Relaxed point defects in In4Rb3I7 (R3)

Each is one defect in a periodic cell, named by the atoms that it adds and removes. Nearby atoms may have rearranged, and its site needn't be the most stable one. Unless it was free, the lattice is the bulk crystal's, which may come from another functional.

One interstitial H atom (HI28In16Rb12, charge +1), loosely relaxed in r2SCAN:
57
Lattice="-6.7094 -11.621 0 6.7094 -11.621 0 0 -7.7473 16.5436" pbc="T T T"
In -2.034 -13.062 0.04
In 6.664 -11.57 0.017
In -1.22 -17.854 0.164
I -0.171 -15.76 1.826
I 3.335 -7.115 1.76
I -4.848 -13.694 1.988
I -1.084 -10.571 2.048
I 3.993 -12.222 2.057
I -1.954 -5.435 2.107
I 0.99 -20.839 2.347
In 5.697 -14.441 4.137
Rb 1.03 -12.668 4.14
In -1.797 -21.167 4.219
Rb 1.873 -17.811 4.162
Rb -3.039 -15.988 4.221
In -3.793 -11.172 4.192
In -0.103 -7.754 4.262
I 0.003 -23.237 6.096
I -2.647 -8.37 6.121
I -1.09 -18.356 6.187
I 2.959 -14.989 6.154
I 0.738 -5.141 6.24
I -1.786 -13.31 6.322
I 1.829 -9.768 6.263
Rb 1.038 -20.445 8.245
In 0.006 -15.509 8.228
Rb 3.827 -12.125 8.249
In -3.811 -18.79 8.334
In 4.739 -17.114 8.335
Rb -4.8 -13.927 8.274
In -0.886 -10.548 8.305
I 0.884 -12.822 10.205
I -0.029 -7.703 10.212
I -1.06 -26.106 10.328
I -1.908 -20.896 10.337
I 2.95 -22.744 10.351
I 1.837 -17.583 10.391
I -2.683 -16.077 10.369
In 0.214 -23.219 12.239
In 2.822 -15.074 12.343
In -1.836 -13.328 12.343
Rb 1.867 -10.004 12.33
Rb 3.784 -19.879 12.399
In -0.941 -18.281 12.4
Rb -5.709 -16.557 12.448
I 2.06 -25.148 14.281
I 0.827 -20.674 14.448
I 4.685 -16.98 14.419
I -0.032 -15.507 14.394
I -3.775 -18.9 14.507
I -1.04 -10.486 14.515
I -2.461 -24.127 14.727
In 2.97 -22.652 16.413
H 0.042 -26.733 16.488
Rb 1.867 -17.825 16.499
Rb -3.03 -15.962 16.535
Rb 0.922 -12.711 16.523

One interstitial H atom (HI28In16Rb12, charge -1), relaxed in r2SCAN:
57
Lattice="-6.7094 -11.621 0 6.7094 -11.621 0 0 -7.7473 16.5436" pbc="T T T"
Rb -2.93 -8.3 0.046
Rb 0.954 -4.983 0.042
In -0.847 -18.34 0.058
In -1.845 -13.209 0.094
I 0.065 -15.464 2.026
I 3.997 -12.182 1.99
I 0.897 -20.655 2.122
I -4.85 -13.741 2.142
I 2.938 -7.253 2.13
I -1.93 -5.45 2.133
I -0.97 -10.466 2.191
In -1.931 -21.067 4.148
Rb -2.884 -16.029 4.131
In 5.747 -14.388 4.137
In 0.025 -7.725 4.12
Rb 1.89 -17.759 4.165
Rb 1.107 -12.688 4.159
In -3.83 -11.101 4.155
I -2.754 -8.423 6.107
I 0.812 -4.999 6.145
I -0.062 -23.278 6.159
I -1.057 -18.353 6.209
I -1.865 -13.199 6.172
I 2.007 -9.773 6.19
I 2.975 -14.995 6.284
In -3.897 -18.722 8.236
In 4.754 -17.302 8.226
In 0.005 -15.574 8.25
In -0.942 -10.521 8.242
Rb 1.026 -20.49 8.254
Rb -4.718 -13.866 8.253
Rb 3.768 -12.146 8.421
I -0.926 -26.368 10.157
I -2.004 -20.694 10.226
I 1.874 -17.539 10.249
I -3.573 -11.048 10.21
I -2.683 -16.089 10.342
I 0.638 -12.879 10.268
I 0.032 -7.813 10.276
H 3.924 -12.368 11.552
In -0.823 -23.372 12.027
In 3.099 -14.204 12.193
Rb 3.756 -19.816 12.417
Rb -5.619 -16.65 12.439
Rb 1.964 -10.138 12.405
In -0.836 -18.19 12.457
In -2.064 -13.283 12.485
I -0.115 -15.435 14.369
I -1.034 -10.557 14.448
I 0.831 -20.549 14.543
I -3.672 -18.949 14.479
I 1.798 -25.343 14.557
I 4.972 -17.137 14.63
I -2.653 -23.715 14.856
In 2.785 -22.667 16.465
Rb 1.905 -17.675 16.486
In 0.016 -7.783 16.513

One interstitial H atom (HI28In16Rb12, atomic moments summing to 0.6 μB), loosely relaxed in r2SCAN:
57
Lattice="-6.7094 -11.621 0 6.7094 -11.621 0 0 -7.7473 16.5436" pbc="T T T"
In -1.327 -18.103 0.008
Rb 1.828 -10.043 0.001
In 0.011 -23.228 0.069
H 0.307 -18.883 0.105
I -0.141 -15.621 1.856
I -4.868 -13.714 2.001
I 3.988 -12.215 2.041
I -1.138 -10.554 2.045
I 3.115 -7.331 2.087
I -1.893 -5.45 2.057
I 0.965 -20.903 2.43
Rb 1.869 -17.78 4.08
In 5.733 -14.428 4.126
Rb 0.98 -12.744 4.068
In -0.03 -7.78 4.136
In -1.867 -21.146 4.248
Rb -2.967 -16 4.166
In -3.779 -11.164 4.225
I 0.039 -23.317 6.149
I -2.677 -8.355 6.109
I -1.059 -18.346 6.2
I 2.953 -15.004 6.167
I 1.835 -9.805 6.211
I 0.765 -5.115 6.163
I -1.771 -13.34 6.367
Rb 1.061 -20.453 8.237
Rb 3.823 -12.129 8.236
In -3.825 -18.796 8.279
In 4.757 -17.164 8.286
In 0.041 -15.528 8.258
Rb -4.795 -13.957 8.306
In -0.915 -10.55 8.282
I 0.895 -12.836 10.219
I -0.006 -7.703 10.234
I -1.086 -26.112 10.341
I 3.013 -22.727 10.32
I -1.949 -20.84 10.262
I 1.9 -17.585 10.405
I -2.678 -16.073 10.397
In 0.085 -23.179 12.275
In -0.937 -18.262 12.416
In 2.824 -14.934 12.373
In -1.862 -13.274 12.375
Rb 1.887 -10.013 12.357
Rb 3.839 -19.856 12.466
Rb -5.718 -16.553 12.459
I 2.026 -25.105 14.194
I -2.621 -23.783 14.348
I -0.099 -15.524 14.401
I 0.855 -20.637 14.458
I -3.759 -18.873 14.477
I 4.696 -16.883 14.512
I -1.008 -10.52 14.583
In 2.909 -22.691 16.49
In -1.976 -20.975 16.524
Rb -3.161 -15.938 16.534
Rb 1.086 -12.78 16.512
